Relaxed structures: amorphous SiO2/HfO2 with an oxide layer of 75% Ga and 25% Zr

Each slab has the added oxide between SiO2 below and HfO2 above. Learned potentials melted, quenched and relaxed it. DFT then relaxed only its middle, for up to 12 steps.

A slab (Ga6Hf24O109Si24Zr2), relaxed in r2SCAN:
165
Lattice="10.5 0 0 0 10.5 0 0 0 29" pbc="T T F"
O 9.397 2.346 5.346
O 0.727 4.237 5.379
O 8.346 4.826 5.353
Si 9.644 3.925 5.747
O 1.41 1.772 5.815
O 10.32 10.194 5.836
O 3.377 3.662 6.023
O 6.551 6.678 5.959
Si 10.37 1.303 6.132
Si 1.814 3.294 6.226
O 2.364 9.515 6.34
Si 7.235 5.285 6.469
O 6.019 4.172 6.614
O 4.699 8.564 6.564
Si 0.819 9.331 6.791
O 4.219 6.012 6.884
Si 4.443 4.417 7.007
Si 5.361 7.169 6.951
O 0.429 7.787 7.12
O 9.6 4.135 7.334
Si 3.451 9.07 7.469
O 9.992 1.498 7.713
O 1.483 3.366 7.824
O 7.773 5.666 7.979
O 2.749 7.837 8.306
O 0.869 9.965 8.291
O 4.112 3.984 8.531
Si 0.24 4.218 8.453
Si 1.226 7.245 8.468
O 5.928 7.349 8.479
O 4.053 10.207 8.472
O 0.948 5.666 8.564
Si 10.428 0.563 8.966
Si 6.975 6.348 9.198
O 6.428 1.201 9.373
O 8.95 10.444 9.479
Si 5.192 0.091 9.574
O 9.971 3.871 9.824
O 0.734 7.784 9.898
Si 4.642 4.489 9.989
O 6.105 5.194 9.976
O 8.008 7.149 10.138
Si 7.524 0.211 10.217
O 0.628 1.321 10.175
O 6.312 9.528 10.183
O 4.13 0.636 10.67
O 3.597 5.551 10.656
O 4.654 3.243 11.025
Si 9.872 4.145 11.428
Si 0.958 8.087 11.463
Si 8.636 6.985 11.627
Si 4.095 1.872 11.653
O 7.832 0.618 11.759
Ga 1.14 0.734 11.778
O 8.925 5.417 11.772
O 1.59 9.515 11.759
O 0.881 4.512 11.854
O 9.93 7.875 12.017
O 2.526 2.066 12.133
Si 3.413 6.262 12.091
O 2.045 7.063 12.141
O 9.218 2.921 12.245
O 4.731 7.129 12.479
O 7.461 7.456 12.657
O 4.948 1.473 12.937
Ga 1.949 3.683 12.965
O 0.057 0.797 13.279
O 3.363 5.042 13.287
Zr 8.579 1.455 13.409
Si 6.097 7.017 13.351
O 6.232 5.37 13.649
O 7.083 0.166 14.49
O 7.112 2.803 14.485
O 1.335 3.128 14.508
Ga 4.73 4.677 14.571
Hf 5.539 1.578 14.732
O 9.219 4.491 14.685
O 5.883 7.75 14.768
Ga 0.544 0.445 15.038
Ga 7.439 4.556 14.975
O 10.342 6.874 15.028
O 4.121 3.069 15.155
O 0.908 9.193 15.305
Ga 6.321 9.319 15.49
O 9.362 1.03 15.623
Si 10.054 5.432 15.686
O 4.961 0.121 15.948
O 1.943 1.04 16.043
Si 10.408 8.177 15.994
O 5.879 4.965 16.098
Hf 2.201 3.053 16.215
O 0.987 4.963 16.345
O 8.932 8.812 16.264
O 8.879 5.707 16.801
Hf 8.596 0.044 17.235
O 6.678 9.364 17.36
O 0.459 7.62 17.511
O 3.287 4.456 17.552
O 6.981 1.465 17.696
O 0.78 2.568 17.684
O 3.575 1.864 17.789
O 3.502 6.96 17.826
O 3.404 9.776 17.89
O 10.479 10.307 17.949
Hf 5.137 0.337 18.023
Zr 5.158 5.71 17.95
Hf 1.824 0.571 18.125
O 7.066 6.536 18.126
Hf 1.722 5.798 18.156
Si 8.661 5.76 18.437
O 10.287 5.2 18.743
O 8.112 4.295 18.919
O 5.366 4.126 19.142
O 8.571 9.46 19.208
Hf 7.044 2.715 19.314
Hf 3.528 3.157 19.326
Hf 6.96 8.248 19.259
Hf 3.461 8.363 19.344
Hf -0.001 8.616 19.306
Hf 0.042 3.273 19.365
O 5.311 9.453 19.516
O 1.887 4.344 19.629
O 1.72 9.577 19.645
O 8.847 6.953 19.666
O 5.241 1.66 19.762
O 1.806 1.784 19.816
O 8.887 1.91 19.75
O 5.176 6.939 19.767
O 1.723 7.077 19.78
O 0.023 2.903 21.429
O 3.528 2.899 21.427
O 7.029 2.901 21.427
O 0.021 8.154 21.441
O 3.528 8.151 21.439
O 7.029 8.153 21.44
O 0.029 0.375 21.627
O 3.53 0.372 21.624
O 7.031 0.373 21.627
O 0.031 5.628 21.634
O 3.531 5.626 21.63
O 7.032 5.626 21.632
Hf 1.78 1.488 21.91
Hf 5.282 1.487 21.91
Hf 8.779 1.491 21.913
Hf 1.78 6.74 21.924
Hf 5.282 6.739 21.924
Hf 8.78 6.744 21.927
Hf 7.031 4.15 23.015
Hf 0.03 4.152 23.016
Hf 3.531 4.15 23.013
Hf 0.029 9.407 23.023
Hf 3.53 9.406 23.019
Hf 7.03 9.405 23.021
O 1.781 0.053 23.441
O 5.279 0.053 23.442
O 8.78 0.054 23.444
O 1.779 2.858 23.381
O 5.28 2.857 23.382
O 8.778 2.858 23.387
O 1.784 5.298 23.447
O 5.28 5.297 23.445
O 8.782 5.299 23.448
O 1.777 8.111 23.394
O 5.279 8.11 23.395
O 8.777 8.111 23.402

A slab (Ga6Hf24O109Si24Zr2), relaxed in r2SCAN:
165
Lattice="10.5 0 0 0 10.5 0 0 0 29" pbc="T T F"
O 6.332 1.3 5.336
O 9.19 0.723 5.357
O 3.861 0.31 5.5
O 1.359 10.039 5.583
O 3.289 8.157 5.763
O 3.444 5.372 5.916
Si 7.74 1.018 6.111
Si 2.856 9.693 6.146
Si 10.483 0.13 6.228
Si 4.929 1.329 6.19
O 4.402 2.863 6.27
Si 3.821 6.833 6.542
O 5.456 6.79 6.56
O 7.414 4.981 6.829
O 1.947 3.514 6.915
Si 3.469 4.04 6.865
O 8.003 7.577 6.925
O 7.447 10.14 6.892
O 0.426 1.409 7.098
O 7.867 2.301 7.097
O 9.841 3.925 7.064
O 9.927 9.384 7.101
Si 6.879 6.454 7.254
Si 0.567 2.962 7.49
Si 8.284 3.799 7.525
Si 8.409 9.022 7.53
O 5.157 0.792 7.724
O 3.045 9.826 7.776
O 3.082 6.84 8.021
O 3.98 4.497 8.371
O 5.314 8.679 8.544
Si 4.472 10.071 8.549
O 6.716 6.516 8.873
O 0.556 2.949 9.108
O 8.104 3.951 9.117
O 8.279 9.181 9.122
Si 3.498 5.827 9.21
O 0.619 0.004 9.595
Si 7.226 5.17 9.866
O 4.117 0.15 9.976
Si 0.827 1.609 10.064
O 4.645 6.578 10.094
O 2.246 5.53 10.167
Si 5.39 8.042 10.151
O 0.893 7.734 10.495
O 2.291 1.811 10.617
O 5.978 4.438 10.593
Si 8.095 9.557 10.687
Si 0.613 9.319 10.753
O 6.777 8.575 10.9
O 8.193 5.828 10.976
O 7.805 0.688 11.186
O 10.314 1.6 11.326
Si 1.417 6.376 11.285
O 4.323 8.607 11.302
Si 3.525 10.005 11.342
O 9.565 9.29 11.373
O 1.948 9.753 11.643
O 0.158 5.425 11.734
O 8.701 3.435 11.795
Si 8.865 1.821 11.926
O 3.741 3.656 11.987
Si 5.23 4.202 12.024
Si 9.123 5 12.04
Ga 2.812 2.161 12.287
O 4.097 0.623 12.411
O 2.311 6.734 12.574
O 6.165 2.981 12.73
Ga 5.837 0.924 12.972
O 5.222 5.493 13.012
O 6.558 9.826 13.384
O 8.772 1.457 13.498
Ga 3.866 6.657 13.512
O 8.737 5.37 13.565
O 1.833 1.658 13.671
O 4.658 8.111 14.273
Si 6.125 8.743 14.503
O 5.46 1.629 14.616
Ga 6.25 3.297 14.576
O 7.27 7.637 14.792
Si 8.943 1.778 15.087
O 2.891 6.111 15.217
Zr 8.695 6.347 15.277
O 10.213 7.743 15.432
O 7.805 2.893 15.454
Hf 1.836 1.439 15.562
O 10.367 2.394 15.558
O 3.098 3.005 15.729
O 8.81 0.319 15.838
Ga 1.196 6.623 15.791
O 5.682 4.439 15.861
O 0.042 5.189 15.903
O 6.095 9.598 15.976
O 3.472 0.227 16.137
Ga 5.199 0.76 16.15
O 1.217 9.983 16.249
Zr 3.64 4.628 16.502
Hf 9.882 9.463 16.755
O 8.074 5.486 17.02
O 5.659 2.037 17.392
Hf 0.069 3.783 17.355
O 1.654 7.519 17.386
Hf 3.034 9.127 17.354
O 1.366 2.209 17.539
Hf 6.829 3.888 17.643
O 4.912 7.533 17.617
O 8.417 8.119 17.573
O 1.974 4.876 17.808
O 8.681 2.9 17.871
Hf 6.484 8.873 17.922
O 4.772 4.603 18.236
O 4.726 10.004 18.289
O 10.01 0.074 18.459
O 10.15 5.171 18.829
O 7.095 0.003 18.913
O 2.172 9.831 18.878
Hf 8.575 6.465 18.979
Hf 1.399 6.398 19.123
Hf 1.468 1.13 19.2
Hf 5.185 1.224 19.204
Hf 8.611 1.366 19.189
O 6.987 5.179 19.235
Hf 5.12 6.296 19.215
O 3.334 1.985 19.62
O 6.738 7.659 19.607
O 6.783 2.457 19.676
O 3.264 7.115 19.671
O 10.29 7.537 19.663
O 10.366 2.315 19.763
O 1.558 1.102 21.318
O 5.055 1.103 21.32
O 8.557 1.102 21.319
O 1.559 6.353 21.322
O 5.056 6.352 21.323
O 8.554 6.354 21.323
O 1.556 3.624 21.511
O 5.056 3.624 21.516
O 8.557 3.624 21.514
O 1.556 8.874 21.514
O 5.059 8.877 21.512
O 8.555 8.874 21.517
Hf 3.305 2.506 21.804
Hf 6.806 2.507 21.804
Hf 10.306 2.506 21.803
Hf 3.307 7.757 21.806
Hf 6.805 7.755 21.809
Hf 10.306 7.756 21.808
Hf 1.557 5.09 22.901
Hf 5.056 5.09 22.904
Hf 8.556 5.09 22.902
Hf 1.557 10.341 22.9
Hf 5.058 10.341 22.901
Hf 8.557 10.34 22.902
O 3.305 1.13 23.276
O 6.807 1.124 23.271
O 10.306 1.126 23.272
O 3.304 3.939 23.33
O 6.807 3.935 23.333
O 10.307 3.937 23.331
O 3.306 6.381 23.279
O 6.803 6.375 23.279
O 10.306 6.377 23.276
O 3.308 9.19 23.329
O 6.806 9.184 23.338
O 10.307 9.187 23.334

A slab (Ga6Hf24O109Si24Zr2), relaxed in r2SCAN:
165
Lattice="10.5 0 0 0 10.5 0 0 0 29" pbc="T T F"
O 3.067 4.83 5.362
O 4.667 7.1 5.43
O 5.625 4.54 5.482
O 2.52 8.545 5.557
O 5.421 1.825 5.743
O 1.335 2.779 5.771
O 0.708 10.421 5.814
Si 4.436 5.567 5.876
O 0.04 7.7 5.892
O 4.965 9.688 5.875
O 9.241 5.176 6.002
O 7.597 3.036 6.241
Si 4.02 8.399 6.166
O 3.071 0.876 6.263
Si 5.995 3.208 6.347
Si 1.106 8.886 6.274
Si 1.522 1.25 6.377
Si 2.011 4.146 6.404
Si 4.64 0.647 6.508
Si 10.241 6.297 6.67
O 1.077 5.396 6.858
Si 8.636 4.002 6.972
O 4.352 5.691 7.497
O 9.753 3.099 7.713
O 2.792 3.655 7.757
O 3.855 8.33 7.796
O 1.115 1.322 7.922
O 5.402 3.393 7.871
O 1.316 8.785 7.901
O 5.012 0.699 8.092
O 7.817 4.798 8.128
O 9.558 6.74 8.089
Si 4.153 4.334 8.356
Si 10.461 2.067 8.73
Si 2.661 8.774 8.818
Si 8.626 5.834 9.058
O 9.374 1.035 9.449
O 3.036 10.239 9.403
Si 4.317 0.704 9.531
O 4.32 4.908 9.827
O 9.635 4.903 9.942
O 0.798 2.708 9.96
O 3.823 2.182 10.053
O 7.703 6.639 10.104
O 2.369 7.914 10.18
O 5.488 0.211 10.553
Si 9.079 0.591 11.005
Si 4.552 5.353 11.356
O 8.968 9.508 11.364
O 7.69 1.304 11.519
Si 0.779 2.392 11.55
Si 9.97 4.993 11.51
Si 3.717 2.666 11.632
O 0.514 6.206 11.741
Si 7.421 6.294 11.691
O 4.079 6.827 11.731
Si 2.975 7.985 11.696
Si 6.149 0.947 11.835
O 6.105 5.377 11.762
O 10.336 1.13 11.867
O 3.539 9.432 12.006
O 2.272 2.076 12.11
O 3.666 4.216 12.086
O 5.154 2.18 12.205
O 0.103 3.698 12.179
O 8.598 5.354 12.288
O 7.474 7.695 12.497
Si 8.696 8.74 12.795
O 2.09 7.608 13.102
O 6.028 0.072 13.218
Si 0.637 6.779 13.25
O 10.001 7.935 13.403
Ga 4.191 10.187 13.478
O 8.439 9.763 13.992
O 3.476 1.101 14.372
O 0.698 5.746 14.425
O 0.862 10.21 14.366
Ga 1.603 1.325 14.717
O 0.616 2.783 14.711
O 7.448 2.573 14.87
Zr 7.332 0.688 15.045
Ga 2.912 7.705 15.01
O 4.072 9.111 14.988
O 6.187 5.522 15.239
Ga 0.299 4.309 15.551
Ga 7.353 4.21 15.654
O 3.431 6.137 15.684
Zr 10.284 9.213 15.675
Ga 3.814 0.173 16.092
O 9.073 4.774 16.136
O 9.016 7.741 16.125
O 1.47 7.952 16.1
O 8.954 0.363 16.227
O 5.662 0.661 16.244
O 2.14 0.943 16.5
Hf 5.255 6.062 16.908
O 1.062 4.457 17.292
O 6.807 4.462 17.522
Hf 2.167 6.398 17.531
Hf 8.752 6.391 17.458
O 3.975 7.64 17.591
O 6.848 7.087 17.756
O 0.209 9.681 17.84
O 3.793 4.993 17.88
O 3.812 10.37 18.015
O 0.178 6.72 18.081
O 7.247 9.784 18.06
Hf 8.975 0.437 18.265
Hf 5.764 0.686 18.346
Hf 1.731 0.743 18.426
O 7.569 1.812 18.631
O 10.441 1.837 18.563
O 5.187 2.462 19
Hf 0.478 3.746 19.138
O 2.286 2.455 19.198
Hf 7.088 3.653 19.322
O 2.099 7.503 19.322
O 8.82 7.366 19.438
Hf 3.8 8.613 19.385
Hf 3.783 3.833 19.478
O 9.033 4.4 19.531
Hf 0.178 8.31 19.465
Hf 7.031 8.321 19.483
O 1.967 4.863 19.916
O 5.327 7.48 19.875
O 1.963 9.954 19.925
O 5.503 10.026 19.944
O 5.556 4.764 20
O 9.158 9.903 19.954
O 0.259 3.539 21.57
O 3.756 3.537 21.571
O 7.256 3.538 21.569
O 0.258 8.789 21.568
O 3.756 8.787 21.569
O 7.257 8.788 21.567
O 0.259 0.816 21.763
O 3.758 0.815 21.764
O 7.257 0.815 21.762
O 0.258 6.066 21.763
O 3.758 6.064 21.766
O 7.259 6.065 21.762
Hf 2.007 4.951 22.055
Hf 5.507 4.951 22.054
Hf 9.008 4.952 22.054
Hf 2.007 10.202 22.053
Hf 5.507 10.202 22.052
Hf 9.008 10.203 22.051
Hf 0.258 2.287 23.152
Hf 3.758 2.287 23.154
Hf 7.258 2.287 23.153
Hf 0.258 7.539 23.153
Hf 3.759 7.537 23.154
Hf 7.258 7.538 23.15
O 2.005 3.582 23.529
O 5.507 3.583 23.529
O 9.007 3.581 23.526
O 2.006 8.833 23.527
O 5.508 8.833 23.526
O 9.006 8.832 23.524
O 2.009 1.14 23.577
O 5.508 1.142 23.577
O 9.007 1.14 23.576
O 2.008 6.391 23.579
O 5.509 6.393 23.576
O 9.008 6.391 23.578

A slab (Ga6Hf24O109Si24Zr2), relaxed in r2SCAN:
165
Lattice="10.5 0 0 0 10.5 0 0 0 29" pbc="T T F"
O 4.816 9.271 5.46
O 5.303 1.534 5.586
O 2.946 6.941 5.683
O 7.318 10.379 5.671
O 1.127 8.597 5.774
O 5.71 4.229 5.887
Si 5.718 0.02 6.033
O 1.994 0.681 6.103
O 0.053 6.23 6.25
O 5.503 6.865 6.168
Si 4.252 7.87 6.176
O 3.381 3.003 6.434
O 7.854 5.862 6.386
Si 1.434 7.113 6.369
O 9.991 10.393 6.377
O 0.699 2.908 6.543
Si 5.011 2.874 6.468
Si 1.025 9.971 6.602
Si 8.499 0.38 6.683
O 8.59 2.023 6.661
Si 6.28 5.552 6.674
Si 2.096 2.129 6.859
Si 9.253 5.872 7.218
Si 9.8 2.844 7.39
O 3.852 8.416 7.642
O 5.594 0.103 7.657
O 9.397 4.352 7.757
O 5.571 2.79 8.013
O 1.685 7.072 7.988
O 1.512 9.627 8.132
O 8.112 10.235 8.126
O 6.005 5.307 8.275
O 2.183 1.842 8.464
O 9.069 6.907 8.481
Si 2.499 8.381 8.524
O 10.091 1.973 8.727
Si 6.66 10.375 8.838
Si 5.738 3.947 9.151
Si 0.988 2.118 9.609
O 6.792 1.143 9.786
O 4.355 3.996 9.918
O 6.256 9.172 9.852
O 2.89 8.337 10.041
Si 9.001 6.767 10.11
O 6.94 3.659 10.18
O 0.842 3.62 10.384
O 9.301 5.226 10.569
O 7.543 7.138 10.694
O 10.22 7.681 10.746
O 1.25 1.071 10.81
Si 7.062 2.217 10.902
O 2.971 5.79 11.008
Si 3.316 7.361 11.248
Si 6.384 8.198 11.159
Si 3.79 4.415 11.348
Si 10.48 4.543 11.427
O 4.903 7.542 11.451
O 8.486 2.035 11.615
O 5.919 2.079 12.017
O 3.078 3.107 11.981
Ga 2.523 1.358 12.054
Si 0.555 7.514 12.14
O 3.994 0.297 12.348
O 0.54 5.846 12.324
O 2.155 7.844 12.314
O 4.813 4.829 12.546
O 6.838 8.847 12.558
O 10.052 3.634 12.769
Si 5.136 1.145 13.061
Si 9.02 2.366 13.105
O 10.38 8.573 13.206
O 9.591 1.042 13.795
O 1.739 1.087 13.808
O 1.93 4.236 13.909
Ga 0.368 10.263 13.954
O 6.292 0.517 14.091
O 7.891 2.987 14.105
O 4.577 2.204 14.188
Zr 3.947 4.27 14.221
Ga 6.611 9.134 14.327
Ga 0.27 5.026 14.482
O 9.451 6.243 14.531
Ga 1.621 2.616 14.841
O 3.76 6.143 15.021
Ga 9.719 7.886 15.187
Zr 6.503 2.297 15.27
O 5.103 8.884 15.333
O 8.117 8.887 15.436
O 0.616 9.273 15.499
O 0.162 3.436 15.632
O 5.355 3.9 15.792
O 1.207 5.928 15.97
Si 2.701 6.469 16.136
O 2.805 3.305 16.166
O 2.781 7.901 16.9
O 7.289 2.269 17.088
O 9.846 7.853 17.232
Hf 4.751 9.005 17.202
O 6.418 7.726 17.392
O 6.36 10.309 17.419
Hf 1.113 4.1 17.457
O 3.042 5.517 17.496
Hf 1.072 9.312 17.511
O 2.918 10.361 17.471
O 9.72 5.173 17.554
Hf 8.066 9.001 17.602
O 9.794 10.385 17.553
Hf 4.452 3.982 17.652
O 6.414 4.827 17.864
Hf 8.269 3.839 18.082
O 10.213 2.789 18.172
O 4.844 2.233 18.434
O 2.451 3.006 18.6
Hf 6.458 1.134 18.972
Hf 3.056 1.162 19.023
Hf 6.353 6.496 19.012
Hf 9.899 6.593 18.957
O 4.542 7.737 18.989
O 1.167 7.9 19.044
Hf 9.745 1.139 19.098
Hf 2.854 6.715 19.168
O 8.152 7.675 19.171
O 1.141 0.218 19.391
O 1.131 5.305 19.39
O 8.082 10.334 19.441
O 8.04 2.406 19.485
O 4.533 5.179 19.509
O 4.712 0.009 19.559
O 8.198 5.218 19.589
O 2.888 1.126 21.161
O 6.384 1.122 21.163
O 9.888 1.121 21.167
O 2.89 6.375 21.169
O 6.386 6.372 21.172
O 9.885 6.371 21.171
O 2.883 3.849 21.363
O 6.384 3.848 21.363
O 9.889 3.844 21.362
O 2.884 9.1 21.366
O 6.387 9.094 21.361
O 9.885 9.096 21.358
Hf 1.134 10.212 21.648
Hf 4.637 10.209 21.649
Hf 8.135 10.21 21.648
Hf 1.135 4.96 21.656
Hf 4.634 4.962 21.656
Hf 8.137 4.961 21.654
Hf 2.885 2.372 22.748
Hf 6.384 2.374 22.746
Hf 9.886 2.375 22.749
Hf 2.885 7.625 22.753
Hf 6.386 7.623 22.753
Hf 9.886 7.628 22.75
O 1.143 1.079 23.121
O 4.637 1.079 23.121
O 8.129 1.083 23.119
O 1.142 6.332 23.125
O 4.636 6.329 23.131
O 8.137 6.331 23.127
O 1.134 3.519 23.181
O 4.631 3.519 23.177
O 8.137 3.522 23.174
O 1.131 8.773 23.175
O 4.637 8.769 23.174
O 8.136 8.773 23.174

A slab (Ga6Hf24O109Si24Zr2), relaxed in r2SCAN:
165
Lattice="10.5 0 0 0 10.5 0 0 0 29" pbc="T T F"
O 3.835 1.949 5.363
O 5.42 7.312 5.361
O 4.566 9.791 5.445
O 7.179 9.641 5.523
O 4.214 4.76 5.609
O 2.009 0.063 5.796
O 2.869 7.014 5.9
O 0.617 8.298 5.853
Si 5.799 8.831 5.927
O 9.753 10.49 5.854
Si 3.579 0.453 6.005
O 0.619 5.64 5.989
Si 4.319 6.324 6.105
O 7.817 1.751 6.212
Si 3.627 3.347 6.208
Si 8.202 0.136 6.335
O 2.006 3.444 6.386
Si 1.352 7.005 6.449
Si 0.658 9.84 6.351
O 9.778 3.491 6.497
Si 0.667 4.243 6.819
Si 8.435 2.931 7.196
O 5.976 8.555 7.52
O 3.978 0.544 7.584
O 4.425 3.103 7.604
O 7.401 4.099 7.719
O 4.625 6.351 7.707
O 8.092 10.269 7.929
O 0.725 9.852 7.96
O 1.272 7.04 8.082
Si 4.677 1.736 8.443
O 0.771 4.534 8.417
Si 5.634 7.336 8.533
O 8.822 2.155 8.563
O 6.238 1.427 8.767
Si 7.788 0.97 8.978
O 6.863 6.361 8.983
Si 7.203 4.78 9.203
Si 1.151 5.92 9.235
Si 0.68 9.922 9.55
O 3.757 1.879 9.742
O 0.554 1.005 9.837
O 4.712 7.752 9.793
O 2.603 5.904 9.961
O 6.041 4.041 10.069
O 8.523 4.598 10.13
O 9.966 8.976 10.084
O 0.036 6.429 10.311
O 8.048 0.548 10.499
O 1.972 9.462 10.46
Si 3.777 6.761 10.701
O 0.13 3.263 11.1
Si 10.014 7.74 11.148
Si 0.683 1.753 11.261
Si 3.735 1.816 11.339
Si 9.181 3.922 11.444
O 4.73 5.761 11.471
Si 5.424 4.336 11.558
O 4.643 0.569 11.785
O 2.184 1.739 11.825
O 4.345 3.197 11.921
O 3.175 7.65 11.887
Si 2.067 8.79 11.945
Si 8.534 1.045 11.966
O 8.272 2.666 12.027
O 8.614 7.649 11.962
O 10.141 0.901 12.223
O 0.627 8.126 12.282
O 9.453 5.044 12.567
O 6.487 4.486 12.752
O 7.648 0.225 13.037
Ga 5.841 0.465 13.093
O 2.504 9.729 13.182
Ga 8.222 7.583 13.69
O 5.652 1.897 14.215
O 5.089 9.688 14.248
Ga 6.55 3.531 14.258
Ga 9.549 5.117 14.314
Si 3.443 9.549 14.476
O 6.717 7.732 14.572
O 9.443 6.896 14.967
O 8.116 4.152 15.093
O 3.277 8.045 15.104
O 2.718 3.056 15.158
O 3.152 0.229 15.516
O 0.133 4.388 15.563
O 5.373 3.814 15.673
Hf 4.168 1.943 15.781
Hf 6.294 9.111 15.944
Ga 1.677 3.743 16.399
O 8.217 8.889 16.427
O 5.896 0.562 16.702
Zr 3.278 7.174 16.844
Hf 9.147 3.95 16.928
O 8.368 2.174 16.982
Ga 6.022 4.556 17.125
Zr 9.654 7.767 17.063
O 2.189 5.381 17.233
O 1.36 8.038 17.294
O 4.953 8.492 17.316
O 7.627 5.357 17.518
O 4.862 5.901 17.509
O 0.457 2.953 17.627
O 3.369 2.245 17.669
Hf 7.062 1.344 18.144
O 10.081 5.858 18.066
O 10.096 9.548 18.209
O 5.868 3.014 18.272
O 7.063 9.781 18.683
O 3.281 10.127 18.939
Hf 1.37 5.849 19.039
O 3.103 7.226 19.024
Hf 1.516 9.316 18.975
O 8.559 7.595 19.084
O 8.829 3.789 19.157
Hf 5.102 9.436 19.205
Hf 4.235 2.544 19.33
Hf 10.281 2.4 19.426
O 8.651 1.073 19.545
Hf 8.18 5.633 19.477
Hf 4.669 5.989 19.512
O 3.496 4.384 19.654
Hf 8.78 9.544 19.672
O 0.848 0.674 19.933
O 5.578 0.919 19.851
O 6.332 4.845 19.928
O 0.814 4.193 20.009
O 0.815 7.718 19.992
O 5.799 7.702 20.002
O 4.678 2.539 21.587
O 9.932 2.523 21.588
O 4.681 6.029 21.587
O 9.936 6.026 21.589
O 4.679 9.527 21.58
O 9.929 9.532 21.582
O 1.956 2.533 21.786
O 7.206 2.533 21.781
O 1.959 6.03 21.783
O 7.211 6.027 21.776
O 1.956 9.532 21.775
O 7.203 9.528 21.786
Hf 0.841 0.781 22.069
Hf 6.094 0.781 22.068
Hf 0.843 4.281 22.074
Hf 6.09 4.281 22.072
Hf 0.844 7.781 22.066
Hf 6.093 7.776 22.068
Hf 3.427 2.533 23.173
Hf 8.678 2.528 23.17
Hf 3.429 6.031 23.172
Hf 8.677 6.027 23.169
Hf 3.427 9.53 23.163
Hf 8.68 9.528 23.168
O 4.72 0.782 23.535
O 9.971 0.776 23.542
O 4.721 4.284 23.547
O 9.97 4.277 23.544
O 4.721 7.781 23.539
O 9.971 7.783 23.536
O 2.28 0.779 23.594
O 7.531 0.782 23.596
O 2.28 4.284 23.603
O 7.529 4.281 23.598
O 2.28 7.785 23.593
O 7.53 7.774 23.596
